Relaxed crystal structures

Nb3Te4S2 (C2/m), relaxed in r2SCAN+rVV10:
{"group": "C2/m", "cell": {"a": 14.534, "b": 3.596, "c": 9.136, "beta": 110.88}, "sites": [["Nb", "2a", 0, 0, 0], ["Nb", "4i", 0.3625, 0, 0.7169], ["Te", "4i", 0.3042, 0, 0.376], ["Te", "4i", 0.3535, 0, 0.0059], ["S", "4i", 0.0303, 0, 0.2947]]}

Nb3Te4Se2 (C2/m), relaxed in r2SCAN+rVV10:
{"group": "C2/m", "cell": {"a": 14.578, "b": 3.626, "c": 9.1, "beta": 109.72}, "sites": [["Nb", "2a", 0, 0, 0], ["Nb", "4i", 0.3632, 0, 0.7152], ["Te", "4i", 0.2992, 0, 0.3743], ["Te", "4i", 0.3537, 0, 0.0041], ["Se", "4i", 0.0202, 0, 0.3067]]}

Nb3Se4S2 (C2/m), relaxed in r2SCAN+rVV10:
{"group": "C2/m", "cell": {"a": 13.565, "b": 3.469, "c": 8.671, "beta": 109.68}, "sites": [["Nb", "2a", 0, 0, 0], ["Nb", "4i", 0.3502, 0, 0.699], ["Se", "4i", 0.3054, 0, 0.3688], ["Se", "4i", 0.3539, 0, -0.0096], ["S", "4i", 0.0254, 0, 0.3028]]}

NbSe2 (C2/m), relaxed in r2SCAN+rVV10:
{"group": "C2/m", "cell": {"a": 13.758, "b": 3.487, "c": 8.786, "beta": 110.01}, "sites": [["Nb", "2a", 0, 0, 0], ["Nb", "4i", 0.3476, 0, 0.6943], ["Se", "4i", 0.3025, 0, 0.3677], ["Se", "4i", 0.3546, 0, -0.0161], ["Se", "4i", 0.0158, 0, 0.3084]]}

Ta3Te4Se2 (C2/m), relaxed in r2SCAN+rVV10:
{"group": "C2/m", "cell": {"a": 14.738, "b": 3.61, "c": 9.198, "beta": 111.06}, "sites": [["Ta", "2a", 0, 0, 0], ["Ta", "4i", 0.3606, 0, 0.7136], ["Te", "4i", 0.3003, 0, 0.3754], ["Te", "4i", 0.3543, 0, 1.0004], ["Se", "4i", 0.0229, 0, 0.3038]]}

Nb3O2Te4 (C2/m), relaxed in r2SCAN+rVV10:
{"group": "C2/m", "cell": {"a": 15.497, "b": 3.568, "c": 9.585, "beta": 123.95}, "sites": [["Nb", "2a", 0, 0, 0], ["Nb", "4i", 0.3283, 0, 0.6833], ["Te", "4i", 0.3405, 0, 0.406], ["Te", "4i", 0.3648, 0, 0.0159], ["O", "4i", 0.0981, 0, 0.2552]]}
